Relaxed crystal structures

W2AlSi3 (P4mm), relaxed in r2SCAN:
{"group": "P4mm", "cell": {"a": 3.21, "c": 8.031}, "sites": [["W", "1a", 0, 0, 0], ["W", "1b", 0.5, 0.5, 0.4833], ["Al", "1a", 0, 0, 0.6632], ["Si", "1a", 0, 0, 0.3308], ["Si", "1b", 0.5, 0.5, 0.1618], ["Si", "1b", 0.5, 0.5, 0.8319]]}

V4W3Al (Pmmm), relaxed in r2SCAN:
{"group": "Pmmm", "cell": {"a": 3.106, "b": 4.28, "c": 8.645}, "sites": [["V", "1a", 0, 0, 0], ["V", "1c", 0, 0, 0.5], ["V", "2r", 0, 0.5, 0.2459], ["W", "1f", 0.5, 0.5, 0], ["W", "2s", 0.5, 0, 0.258], ["Al", "1h", 0.5, 0.5, 0.5]]}

V4W3Al (Im-3m), relaxed in r2SCAN:
{"group": "Im-3m", "cell": {"a": 6.122}, "sites": [["Al", "2a", 0, 0, 0], ["W", "6b", 0, 0.5, 0.5], ["V", "8c", 0.25, 0.25, 0.25]]}

W2Tc3Al (P4/mmm), relaxed in r2SCAN:
{"group": "P4/mmm", "cell": {"a": 3.099, "c": 9.217}, "sites": [["W", "2g", 0, 0, 0.1746], ["Tc", "1c", 0.5, 0.5, 0], ["Tc", "2h", 0.5, 0.5, 0.3307], ["Al", "1b", 0, 0, 0.5]]}

W3Al2Si4 (C2), relaxed in r2SCAN:
{"group": "C2", "cell": {"a": 4.681, "b": 8.147, "c": 6.544, "beta": 90.17}, "sites": [["W", "2a", 0, 0, 0], ["W", "4c", 0.2484, 0.7459, 0.3233], ["Al", "4c", 0.2418, 0.4157, 0.3387], ["Si", "2a", 0, 0.3419, 0], ["Si", "2a", 0, 0.6564, 0], ["Si", "4c", 0.2449, 0.5818, 0.6673]]}

W2AlSi3 (C2), relaxed in r2SCAN:
{"group": "C2", "cell": {"a": 4.667, "b": 8.087, "c": 13.072, "beta": 90.37}, "sites": [["W", "2a", 0, 0, 0], ["W", "2b", 0, 0.0048, 0.5], ["W", "4c", 0.2466, 0.7474, 0.1667], ["W", "4c", 0.2484, 0.7516, 0.6665], ["Al", "2a", 0, 0.3385, 0], ["Si", "2a", 0, 0.6634, 0], ["Si", "2b", 0, 0.3419, 0.5], ["Si", "2b", 0, 0.6642, 0.5], ["Si", "4c", 0.2411, 0.4197, 0.1683], ["Al", "4c", 0.2424, 0.4213, 0.6672], ["Si", "4c", 0.2447, 0.5837, 0.3338], ["Si", "4c", 0.2424, 0.5809, 0.835]]}
